Relaxed structures: La3Ni on amorphous ZrO2

The learned potential PET-MAD made the oxide and the electrode by melting and quenching. DFT then relaxed the atoms toward forces of 0.1 eV/Å.

A periodic stack of oxide and electrode (La30Ni10O84Zr42), relaxed in r2SCAN:
166
Lattice="10.5 0 0 0 10.5 0 0 0 25.3644" pbc="T T T"
Zr 3.132 2.415 0.014
Zr 0.632 5.852 0.147
O 7.91 8.438 0.062
Zr 3.125 9.263 0.121
O 5.248 9.829 0.265
O 5.068 2.572 0.703
Zr 6.38 0.94 0.805
Zr 9.782 2.248 0.75
O 10.361 7.663 0.974
O 0.144 4.113 1.089
O 4.252 7.596 1.086
O 10.444 0.292 1.179
O 2.93 0.584 1.15
O 7.851 2.68 1.301
Zr 6.592 4.296 1.258
Zr 6.277 8.207 1.311
O 4.56 5.137 1.624
O 7.284 6.315 1.707
O 2.605 3.072 1.925
O 2.106 8.881 1.907
O 1.813 6.042 1.977
O 6.982 9.851 2.208
Zr 1.536 0.349 2.594
O 5.788 1.532 2.779
Zr 4.547 3.251 2.84
O 0.078 2.317 2.907
Zr 3.633 6.662 2.944
Zr 0.576 7.61 2.936
Zr 1.193 4.15 2.994
O 10.213 5.677 3.418
O 6.382 4.427 3.476
O 5.451 7.559 3.47
Zr 8.055 5.938 3.623
O 8.934 0.521 3.861
O 3.199 4.797 3.922
O 9.072 7.807 3.91
O 0.628 9.479 3.86
Zr 6.913 0.428 4.001
O 2.564 1.171 4.086
O 2.292 7.374 4.303
Zr 9.55 2.278 4.791
O 8.615 4.194 4.824
O 4.67 2.793 4.949
O 5.187 10.085 4.858
O 0.901 3.673 5.044
Zr 9.606 9.409 5.184
O 7.413 2.013 5.301
Zr 6.01 8.146 5.408
Zr 6.47 3.898 5.507
O 7.065 6.273 5.493
O 7.565 9.501 5.545
Zr 3.821 0.897 5.572
Zr 3.001 4.164 5.909
O 10.015 0.772 6.192
La 10.043 5.499 6.26
O 0.167 8.059 6.418
Zr 2.316 7.918 6.53
O 2.673 10.017 6.515
O 4.436 7.788 6.599
O 4.838 4.644 6.748
O 1.998 5.752 6.739
O 2.932 2.402 6.932
La 7.652 0.787 7.578
La 1.117 1.175 7.859
La 6.1 6.207 8.136
La 4.417 9.574 8.619
La 4.554 3.021 8.94
La 10.084 8.249 8.963
Ni 7.251 9.073 9.068
Ni 2.109 8.565 9.23
La 1.414 5.22 9.31
Ni 9.112 5.964 9.434
La 8.663 3.546 9.658
Ni 5.348 5.155 10.691
Ni 0.992 2.87 10.82
La 6.228 0.529 11.213
La 2.333 0.599 11.214
La 7.27 7.54 11.18
La 9.498 0.569 11.295
La 3.465 7.337 11.275
La 2.959 4.042 12.491
La 10.281 6.323 12.513
La 6.825 4.223 12.899
La 4.824 1.17 13.924
Ni 7.716 1.683 13.903
La 10.289 2.699 13.934
La 5.247 7.622 13.992
La 1.591 9.391 14.039
Ni 2.608 6.719 14.091
Ni 7.975 6.51 14.344
La 8.321 9.609 14.437
La 0.907 6.651 16.225
La 4.212 4.912 16.257
La 7.952 4.464 16.39
Ni 6.242 6.543 16.386
Ni 0.393 9.43 16.535
La 2.206 1.236 16.734
La 6.274 1.266 16.865
La 4.008 8.695 17.165
La 8.344 7.89 17.461
La 9.576 1.11 17.725
O 6.095 3.222 18.264
O 4.17 5.086 18.667
O 5.1 10.463 18.711
O 3.059 1.963 18.924
O 7.981 5.054 18.884
O 0.652 6.93 18.926
O 7.579 1.182 19.146
O 1.454 4.461 19.105
Zr 6.07 6.081 19.142
Zr 0.727 9.052 19.084
Zr 10.078 5.188 19.308
O 6.732 7.989 19.272
O 2.755 8.525 19.447
O 0.942 0.625 19.525
O 9.754 3.032 19.616
Zr 4.503 3.25 19.565
Zr 2.709 6.296 19.566
O 9.082 9.157 19.71
Zr 3.312 0.012 19.804
Zr 7.626 3.114 19.834
Zr 6.747 9.948 19.88
Zr 1.337 2.591 20.168
O 4.609 6.899 20.476
O 6.024 4.486 20.629
O 3.059 3.845 20.879
O 5.43 2.095 21.06
O 9.681 5.548 21.194
O 5.091 9.725 21.329
O 0.711 8.929 21.469
O 7.758 0.088 21.648
O 2.606 1.026 21.557
O 2.148 6.333 21.573
Zr 9.15 9.076 21.762
O 7.963 2.991 21.914
O 0.838 3.063 22.182
Zr 5.075 7.74 22.235
O 7.3 8.013 22.225
Zr 4.573 0.969 22.547
Zr 5.84 4.031 22.718
Zr 2.447 4.485 22.69
O 7.463 5.291 22.816
Zr 9.418 4.486 22.891
O 4.37 5.587 22.877
Zr 1.462 7.675 22.921
O 3.433 8.486 23.079
O 9.822 0.118 23.17
Zr 1.32 0.811 23.216
Zr 8.125 1.382 23.219
O 3.938 2.938 23.268
O 0.757 5.525 23.45
O 9.721 7.954 23.491
O 6.184 1.541 23.779
Zr 7.796 6.97 23.966
O 3.267 0.576 24.086
O 9.209 2.845 24.18
O 5.75 7.296 24.345
O 1.262 9.496 24.369
O 5.873 4.651 24.712
O 9.151 5.602 24.689
O 1.137 2.005 24.782
O 2.29 7.096 24.831
O 2.687 4.492 24.863
Zr 4.203 5.938 25.066
O 8.257 0.56 25.2
Zr 9.73 9.395 25.225

A periodic stack of oxide and electrode (La30Ni10O84Zr42), relaxed in r2SCAN:
166
Lattice="10.5 0 0 0 10.5 0 0 0 24.4732" pbc="T T T"
Zr 6.82 5.215 0.209
Zr 7.044 0.862 0.288
O 5.749 9.617 0.344
Zr 1.942 3.235 0.431
O 3.429 1.777 0.541
O 2.955 6.533 0.921
O 0.399 1.947 1.04
Zr 9.158 3.147 0.991
O 7.167 3.051 1.073
O 0.408 4.553 1.113
Zr 1.755 8.249 1.089
Zr 9.018 8.767 1.253
O 10.426 7.032 1.493
O 3.24 9.667 1.522
O 8.38 0.408 1.896
O 5.708 1.101 1.911
O 8.492 5.066 1.892
O 3.184 3.964 2.005
O 5.686 5.377 1.987
O 0.322 9.55 2.014
Zr 4.146 2.23 2.514
O 7.788 8.158 2.586
Zr 0.21 0.893 2.751
Zr 3.632 5.892 2.774
Zr 10.36 5.609 2.965
O 2.16 1.455 3.081
O 2.396 7.763 3.106
O 9.201 2.358 3.234
Zr 7.039 4.769 3.385
Zr 4.046 9.234 3.373
Zr 7.161 1.116 3.507
O 6.004 3.035 3.529
O 4.865 7.412 3.69
O 1.717 5.498 3.909
O 5.903 9.976 3.861
O 10.134 7.185 4.234
O 9.127 4.656 4.365
O 4.262 1.525 4.457
Zr 7.176 8.5 4.478
O 8.391 10.212 4.531
O 4.159 4.804 4.595
O 7.183 6.422 4.618
O 0.318 0.757 4.815
O 2.854 9.623 4.918
Zr 1.502 7.537 5.04
Zr 2.328 1.43 5.263
O 7.33 2.063 5.448
Zr 9.454 2.716 5.398
O 0.992 3.182 5.48
Zr 5.35 3.083 5.61
Zr 5.33 6.275 5.808
Zr 2.392 4.663 5.896
Zr 8.968 6.06 5.954
O 3.126 6.798 6.141
O 5.756 8.354 6.118
Zr 9.71 9.948 6.104
O 8.57 8.149 6.17
O 3.31 2.855 6.396
O 0.56 5.978 6.414
O 0.86 8.811 6.516
O 8.953 4.077 6.875
O 9.602 1.347 6.991
O 4.78 4.739 7.178
La 3.652 9.213 7.172
La 7.433 1.321 8.071
La 7.18 8.321 8.146
La 6.972 4.715 8.397
La 10.481 4.305 8.659
La 0.382 7.625 8.657
La 4.048 2.784 8.76
La 0.63 0.811 8.937
La 3.543 6.042 8.978
Ni 8.622 6.425 9.857
Ni 2.026 8.839 10.065
La 4.184 10.171 10.519
Ni 6.884 0.838 10.639
Ni 9.345 1.994 10.627
Ni 4.973 5.049 11.178
La 9.277 9.716 11.282
La 1.321 3.567 11.532
La 7.484 3.688 11.507
La 6.405 7.343 11.537
La 9.94 6.633 12.177
La 2.814 6.73 12.199
La 4.151 3.144 12.739
La 1.814 10.467 12.923
La 6.559 0.308 13.07
La 9.562 2.132 13.739
Ni 1.167 4.876 13.859
Ni 3.799 0.831 14.31
Ni 7.09 3.105 14.423
La 5.63 5.458 14.424
Ni 10.139 10.172 14.669
La 8 8.357 15.004
La 1.017 7.866 15.146
La 4.332 8.602 15.222
Ni 2.997 5.907 15.274
La 9.297 5.056 15.839
La 2.179 3.346 15.97
La 5.489 1.648 16.119
La 1.971 0.207 17.038
La 8.671 0.954 17.084
O 0.614 4.61 17.359
O 8.117 8.981 17.372
O 4.159 9.418 17.567
La 5.54 5.422 17.666
Zr 2.166 6.075 17.891
O 1.456 8.213 18.049
Zr 9.818 8.206 18.132
O 5.716 2.915 18.202
O 3.303 4.281 18.189
Zr 6.178 9.087 18.213
O 8.603 3.075 18.378
O 9.238 6.111 18.67
O 10.041 10.419 18.701
O 3.806 6.906 18.851
Zr 3.837 2.557 19.035
O 6.585 7.271 18.998
Zr 10.198 4.225 19.113
O 7.09 0.205 19.266
O 2.938 0.583 19.491
Zr 3.022 8.847 19.507
Zr 7.095 3.148 19.79
O 1.263 5.448 19.903
O 6.295 4.987 19.984
O 5.024 9.142 20.031
O 9.107 8.366 20.099
Zr 8.262 6.481 20.526
Zr 8.928 10.399 20.463
O 0.456 2.967 20.585
Zr 5.006 6.7 20.577
O 5.351 2.183 20.694
O 8.725 4.368 20.804
O 1.375 9.481 20.788
O 2.952 2.896 20.953
Zr 1.684 1.111 21.089
O 7.962 1.805 21.096
Zr 5.838 0.145 21.212
O 2.994 7.54 21.317
Zr 1.839 4.474 21.587
O 3.969 5.215 21.581
O 10.238 0.804 21.741
O 6.763 7.061 21.719
O 7.454 9.7 21.786
O 9.765 6.759 22.018
Zr 9.406 2.8 22.216
Zr 1.086 8.023 22.15
O 2.973 0.87 22.548
O 4.968 9.309 22.506
Zr 4.579 2.989 22.562
O 1.456 6.075 23.022
O 0.801 3.293 23.072
O 5.583 1.251 23.211
O 6.029 4.077 23.221
Zr 3.585 6.482 23.309
Zr 6.687 8.382 23.368
O 3.18 4.179 23.56
O 8.836 4.454 23.738
O 2.697 8.54 23.693
O 8.69 1.867 23.868
Zr 10.002 6.123 24.036
O 5.487 6.692 24.048
O 0.198 8.315 23.985
Zr 3.969 10.307 24.077
O 8.134 9.639 24.171
O 8.111 6.996 24.402

A periodic stack of oxide and electrode (La30Ni10O84Zr42), relaxed in r2SCAN:
166
Lattice="10.5 0 0 0 10.5 0 0 0 25.1685" pbc="T T T"
O 2.594 2.354 0.066
Zr 7.449 9.554 0.085
Zr 3.874 4.12 0.213
O 8.96 3.515 0.329
O 5.543 5.367 0.261
O 1.546 8.208 0.344
Zr 7.197 2.171 0.471
O 5.109 2.399 0.527
O 9.481 8.994 0.748
O 0.682 0.799 0.816
O 2.472 5.467 0.791
O 5.928 0.147 1.094
O 8.425 0.729 1.18
O 3.232 0.003 1.409
O 7.949 5.861 1.365
Zr 5.899 6.934 1.543
O 10.499 5.899 1.747
O 0.752 3.29 1.825
O 4.468 8.303 1.768
O 7.212 8.464 2.068
Zr 2.297 1.815 2.163
O 7.071 3.417 2.175
Zr 9.196 7.488 2.25
Zr 2.277 8.742 2.16
O 3.53 3.674 2.404
Zr 8.99 4.344 2.446
Zr 9.893 0.065 2.452
Zr 1.786 4.977 2.864
O 0.325 8.501 2.905
Zr 5.205 9.965 2.981
O 1.41 0.171 3.12
O 2.403 6.919 3.131
O 5.737 6.224 3.345
Zr 5.469 2.852 3.407
O 6.468 1.087 3.492
O 3.991 1.213 3.501
O 9.429 1.7 3.642
O 8.472 6.235 3.773
O 3.45 9.18 4.033
O 8.961 9.628 4.043
O 10.435 4.501 4.063
O 1.849 2.464 4.353
O 6.193 9.265 4.71
Zr 2.403 0.373 4.93
O 2.59 5.137 4.867
Zr 6.628 7.145 4.891
Zr 7.852 0.667 4.971
Zr 2.775 7.307 5.128
Zr 10.307 2.631 5.301
O 5.029 3.427 5.289
Zr 9.475 5.848 5.556
O 0.671 7.036 5.664
Zr 10.217 9.046 5.699
O 0.483 0.572 5.779
O 4.692 7.327 5.866
O 8.524 7.646 5.883
Zr 2.984 3.475 6.03
O 6.936 5.553 6.128
O 2.049 9.103 6.185
Zr 7.005 3.392 6.283
O 9.097 4.022 6.363
O 3.255 1.332 6.535
O 6.486 1.289 6.481
La 4.898 9.9 6.725
O 8.668 10.093 6.676
O 1.103 3.074 6.966
O 3.454 4.591 7.622
La 5.229 6.11 7.922
La 1.388 0.596 8.177
La 1.169 7.114 8.351
La 8.473 7.976 8.361
La 7.807 0.827 8.48
La 9.924 4.009 8.642
Ni 6.079 9.216 9.167
La 2.897 3.851 9.797
Ni 0.237 9.521 9.931
La 3.954 8.41 10.459
La 6.841 4.228 10.648
Ni 9.053 5.895 10.658
Ni 6.871 7.104 10.723
Ni 4.674 5.713 10.915
Ni 0.559 4.628 11.22
La 4.834 1.278 11.344
La 10.121 1.645 11.36
La 10.04 7.926 11.804
La 7.364 9.472 11.98
La 2.482 5.876 12.741
Ni 4.691 3.769 12.751
La 2.046 9.578 12.835
La 9.522 4.846 13.373
La 6.005 6.542 13.381
La 2.261 2.51 13.468
La 7.195 2.176 13.741
La 4.731 10.258 14.674
Ni 3.821 7.29 14.835
La 9.689 0.736 14.882
Ni 4.577 2.636 15.025
Ni 7.225 9.531 15.071
La 2.732 4.842 16.035
La 6.205 4.301 16.126
La 9.002 8.066 16.311
La 9.744 4.566 16.499
La 2.017 8.316 16.506
La 2.268 1.692 17.32
La 5.754 7.532 17.285
La 6.555 0.906 17.593
O 1.111 6.207 17.666
O 6.44 3.202 18.365
O 2.78 3.964 18.47
O 3.65 7.828 18.533
O 1.994 10.04 18.474
O 4.258 1.426 18.702
O 9.876 8.485 18.669
Zr 4.004 9.816 18.962
O 0.404 1.732 19.103
O 9.422 4.538 19.06
Zr 2.717 6.081 19.126
Zr 7.387 4.955 19.181
O 6.038 9.491 19.247
Zr 4.553 3.424 19.314
Zr 10.352 6.517 19.384
Zr 0.188 10.191 19.448
O 6.462 6.761 19.787
Zr 7.872 8.444 19.756
Zr 10.474 3.222 20.33
O 1.569 7.62 20.332
O 1.088 5.011 20.563
O 8.874 10.18 20.601
O 6.061 4.197 20.82
O 3.82 5.452 20.801
O 9.126 7.126 20.987
O 3.695 10.185 21.022
O 3.781 2.746 21.146
O 1.134 10.228 21.264
O 8.989 2.611 21.434
Zr 5.577 6.434 21.532
O 6.526 1.116 21.556
O 1.344 2.705 21.823
O 6.911 8.469 21.794
Zr 2.523 1.067 22.028
O 4.288 7.938 21.99
Zr 2.441 4.496 22.141
Zr 2.183 8.318 22.053
Zr 5.43 9.821 22.154
Zr 8.511 0.863 22.29
Zr 5.615 2.84 22.346
O 7.137 5.959 22.717
Zr 8.679 7.573 22.883
O 2.271 6.406 23.012
O 4.387 1.234 23.059
O 0.394 8.085 23.198
O 4.135 4.125 23.338
O 8.858 9.549 23.493
O 10.234 1.24 23.625
O 2.313 10.169 23.595
O 6.876 3.447 23.865
O 1.151 4.285 23.933
O 7.24 0.859 24.018
O 9.488 6.064 24.085
O 5.346 9.489 24.09
Zr 0.317 9.827 24.447
Zr 7.606 5.245 24.588
Zr 1.002 6.353 24.65
O 7.301 7.583 24.684
Zr 4.311 0.533 25.001
Zr 0.39 2.702 24.961

A periodic stack of oxide and electrode (La30Ni10O84Zr42), relaxed in r2SCAN:
166
Lattice="10.5 0 0 0 10.5 0 0 0 25.3961" pbc="T T T"
Zr 3.355 9.658 0.008
O 5.878 4.14 0.061
Zr 7.482 5.549 0.136
Zr 0.175 7.395 0.097
O 7.878 0.279 0.283
Zr 6.753 2.2 0.385
O 8.489 3.285 0.361
Zr 4.026 6.01 0.476
O 1.966 6.285 0.675
O 3.81 8.011 1.136
O 10.285 1.556 1.171
O 8.153 7.564 1.161
O 0.399 4.061 1.441
O 10.228 9.394 1.406
O 2.498 10.492 1.59
O 5.154 1.728 1.723
O 3.382 4.43 1.771
O 6.03 9.239 1.878
O 7.989 4.949 2.049
O 5.446 6.268 2.073
O 0.086 6.898 2.268
O 7.583 1.988 2.441
Zr 9.209 3.229 2.514
Zr 1.489 5.388 2.533
Zr 0.834 0.429 2.574
Zr 9.161 8.248 2.852
Zr 6.467 0.334 3.021
Zr 3.982 2.857 2.973
Zr 4.6 7.961 3.015
O 2.251 1.88 3.469
Zr 6.725 5.499 3.487
O 2.736 7.344 3.639
O 8.201 9.969 3.671
O 10.146 1.774 3.841
O 10.454 4.465 3.874
O 0.297 9.431 4.033
O 5.279 4.085 4.06
O 8.128 6.93 4.104
O 2.525 4.488 4.255
O 5.385 1.491 4.397
O 5.28 9.415 4.355
O 7.891 4.081 4.523
O 5.418 6.748 4.677
Zr 1.123 2.954 5
Zr 1.674 8.152 5.331
Zr 9.427 0.228 5.411
Zr 3.962 5.255 5.527
Zr 9.27 5.399 5.544
Zr 6.536 2.928 5.708
Zr 4.455 0.238 5.855
Zr 6.586 8.022 5.918
O 2.667 9.792 5.916
O 0.163 6.91 5.953
O 8.09 1.62 6.175
O 0.442 1.455 6.283
O 2.954 6.819 6.325
O 8.063 9.394 6.355
O 0.205 4.174 6.461
O 7.952 6.616 6.649
O 5.442 4.344 6.685
O 5.477 1.572 7.017
O 5.366 9.333 7.038
La 9.585 8.202 7.805
La 9.452 2.764 7.938
La 1.526 5.662 7.941
La 1.444 0.113 7.971
La 7.026 0.239 8.331
La 6.798 5.491 8.34
La 4.104 3.032 8.397
La 4.291 7.972 8.866
Ni 1.324 7.869 9.504
Ni 9.644 0.333 9.705
Ni 4.26 5.236 9.919
Ni 9.864 4.607 10.369
La 9.032 6.987 10.951
La 7.303 3.477 11.094
La 4.324 0.681 11.321
La 0.785 2.362 11.313
Ni 6.225 8.948 11.365
La 1.901 5.751 11.522
Ni 4.322 3.606 11.618
La 1.012 9.353 11.82
Ni 3.693 8.39 12.133
La 5.539 6.411 12.278
La 8.465 0.208 12.363
Ni 2.697 10.424 13.628
La 9.884 3.944 13.826
La 3.14 3.049 13.889
Ni 0.568 1.191 13.998
La 8.484 7.592 14.045
La 5.454 9.803 14.178
La 6.497 3.036 14.252
La 2.609 7.564 14.671
Ni 0.394 9.34 14.663
La 1.974 0.407 16.429
La 6.429 5.731 16.585
La 10.036 6.405 16.711
La 9.319 9.572 16.926
La 2.167 4.497 17.045
La 9.043 2.787 17.156
La 5.457 8.434 17.614
La 5.087 2.143 17.747
O 8.516 5.081 18.544
O 0.699 9.531 18.573
O 2.775 1.099 18.92
O 7.272 2.408 18.946
O 0.734 2.969 18.918
O 5.542 -0.001 18.952
O 6.204 6.318 19.102
O 4.702 4.043 19.35
O 10.311 6.831 19.261
O 3.458 8.183 19.254
Zr 7.584 0.366 19.441
O 2.245 5.103 19.416
Zr 8.142 7.176 19.423
Zr 0.621 0.926 19.679
Zr 10.411 4.721 19.692
Zr 6.804 4.259 19.763
Zr 4.091 6.141 19.827
Zr 1.298 8.118 19.871
Zr 2.852 3.052 19.992
Zr 3.861 10.173 20.116
O 8.45 9.114 20.166
O 9.306 1.245 20.552
O 8.683 4.134 20.94
O 1.943 9.871 20.894
O 4.074 1.318 21.344
O 1.446 2.094 21.287
O 6.949 0.5 21.514
O 6.37 3.266 21.537
O 2.6 7.093 21.451
O 0.463 5.17 21.643
O 5.27 6.054 21.563
O 8.339 6.971 21.66
O 0.134 8.528 21.738
O 4.664 9.196 21.794
O 3.342 3.902 21.907
Zr 8.251 2.167 22.088
Zr 8.678 9.093 22.219
Zr 9.12 5.404 22.661
Zr 2.164 5.45 22.765
Zr 1.953 8.75 22.784
Zr 5.319 0.547 22.871
Zr 2.427 2.071 23.034
Zr 5.229 7.494 22.96
O 9.138 0.405 23.117
Zr 5.407 3.97 23.172
O 6.819 8.846 23.23
O 9.43 3.35 23.279
O 2.988 0.064 23.477
O 7.223 5.085 23.481
O 6.809 2.006 23.727
O 1.041 6.899 23.667
O 4.353 2.304 23.796
O 4.075 5.505 23.873
O 1.669 3.877 24.008
O 3.538 8.014 23.966
O 0.826 1.464 24.266
O 9.144 8.63 24.398
O 1.213 9.192 24.742
O 9.446 5.766 24.777
O 5.266 10.187 24.824
O 6.004 7.035 24.949
Zr 9.945 0.037 24.991
Zr 0.016 3.195 25.005
Zr 7.052 8.945 25.361

A periodic stack of oxide and electrode (La30Ni10O84Zr42), relaxed in r2SCAN:
166
Lattice="10.5 0 0 0 10.5 0 0 0 24.8769" pbc="T T T"
Zr 2.461 2.5 0.022
Zr 2.446 8.048 0.202
Zr 10.109 0.394 0.259
Zr 7.765 2.936 0.486
O 3.665 4.168 0.494
Zr 10.145 5.606 0.644
O 0.844 9.243 0.835
O 3.807 1.36 1.035
O 1.14 3.957 0.994
O 6.281 9.62 1.014
O 3.959 6.654 1.215
O 6.67 7.005 1.18
O 1.264 6.668 1.276
O 3.657 9.252 1.256
O 1.187 1.391 1.391
O 8.892 9.395 1.394
O 6.471 1.639 1.546
O 6.297 4.29 1.548
O 9.006 4.243 1.682
O 9.058 1.489 1.773
Zr 2.635 5.16 2.051
O 9.311 6.781 2.159
Zr 5.175 8.143 2.208
Zr 7.591 10.49 2.502
Zr 2.903 0.287 2.609
Zr 0.123 2.775 2.648
Zr 10.324 8.526 2.646
Zr 7.569 5.83 2.72
Zr 5.789 2.963 3.175
O 3.949 4.035 3.187
O 0.883 4.56 3.39
O 1.407 9.68 3.53
O 4.379 1.333 3.631
O 5.662 6.524 3.6
O 6.53 9.07 3.592
O 1.79 1.901 3.732
O 3.972 9.175 3.673
O 2.822 6.438 3.888
O 7.306 4.211 4.011
O 9.283 9.807 3.968
O 6.868 1.267 4.102
O 9.777 2.073 4.426
O 0.423 7.499 4.44
O 8.144 6.718 4.54
Zr 4.403 5.353 4.865
Zr 5.217 10.34 5.001
Zr 0.718 0.578 5.104
Zr 1.068 5.67 5.08
Zr 2.604 8.341 5.092
Zr 3.258 2.362 5.17
O 5.12 3.36 5.256
Zr 6.379 7.676 5.495
Zr 8.188 1.361 5.647
O 2.612 4.303 5.663
Zr 8.02 5.096 5.891
La 9.408 8.448 6.108
O 7.042 9.857 6.105
O 10.021 5.356 6.319
O 5.953 5.614 6.287
O 1.232 9.405 6.292
O 4.625 1.184 6.534
O 1.644 1.839 6.519
O 9.651 0.406 6.611
O 7.974 3.11 6.572
O 2.129 6.806 6.594
La 5.753 3.102 7.592
La 2.866 0.093 7.77
La 4.433 6.888 7.871
La 1.612 3.951 7.981
La 6.44 9.711 8.446
La 9.722 1.508 8.786
La 1.233 7.392 8.977
La 8.06 5.967 9.69
Ni 3.287 8.687 10.082
Ni 0.866 4.34 10.268
Ni 1.213 10.205 10.415
La 3.938 5.016 10.732
Ni 9.091 3.742 10.911
La 3.284 1.312 11.149
La 6.851 1.752 11.116
La 9.355 9.238 11.056
Ni 9.991 6.12 11.248
La 5.111 8.617 11.952
La 0.215 2.11 12.13
Ni 4.954 3.012 12.613
La 1.702 8.316 12.625
La 1.009 4.999 13.141
La 8.183 7.386 13.421
La 7.681 3.987 13.465
Ni 3.095 2.949 14.003
La 4.581 5.51 14.072
Ni 3.996 8.885 14.517
La 8.946 0.154 14.612
La 5.63 0.729 14.601
Ni 10.419 8.562 14.843
La 2.196 0.542 15.302
Ni 6.767 5.403 15.713
La 1.235 3.653 16.075
La 2.044 7.468 16.497
La 5.779 8.056 16.69
La 8.415 2.947 16.804
La 9.008 6.633 16.803
La 4.484 3.518 17.217
O 2.168 10.369 17.569
La 10.038 10.082 18.033
O 2.461 5.269 18.09
O 3.727 7.893 18.254
O 0.443 3.02 18.457
O 0.324 7.328 18.456
O 8.486 1.373 18.711
O 8.985 4.731 18.747
O 4.23 1.306 18.824
Zr 1.944 1.628 18.819
O 7.353 7.155 18.771
O 5.883 9.676 18.879
O 5.055 4.982 18.98
Zr 0.651 5.22 19.017
Zr 3.7 9.813 19.098
Zr 7.003 5.179 19.293
Zr 6.322 1.259 19.47
Zr 3.58 6.295 19.614
Zr 9.379 2.87 19.944
O 1.627 9.959 19.925
O 7.291 3.146 20.075
O 9.216 8.979 20.06
Zr 6.969 8.496 20.248
Zr 0.704 8.089 20.365
O 5.222 7.505 20.699
O 7.257 0.022 20.9
O 0.542 4.073 20.86
O 2.237 1.849 20.965
O 5.371 2.249 21.143
O 3.24 4.855 21.062
O 2.597 7.511 21.173
O 3.895 9.872 21.161
O 7.099 5.479 21.317
O 9.857 1.401 21.416
O 10.279 6.621 21.469
Zr 3.674 3.029 21.848
Zr 9.03 10.075 21.877
O 8.822 3.752 21.983
Zr 2.109 0.043 22.05
Zr 1.635 5.641 22.092
Zr 6.764 3.461 22.204
O 7.838 8.084 22.21
O 0.438 9.331 22.154
Zr 4.293 8.132 22.45
Zr 8.689 5.975 22.571
Zr 0.098 2.922 22.715
O 5.023 4.226 23.018
O 2.042 3.662 23.129
O 3.739 1.565 23.384
O 5.661 9.575 23.409
O 10.453 5.074 23.528
O 2.84 6.705 23.541
O 2.892 9.313 23.52
O 1.075 1.177 23.636
O 5.661 7.061 23.688
O 6.639 2.006 23.8
O 8.619 10.085 23.865
O 7.383 4.602 24.028
O 9.445 2.372 24.327
O 8.848 6.932 24.371
Zr 7.273 8.371 24.37
Zr 5.294 0.682 24.566
Zr 5.325 5.33 24.767
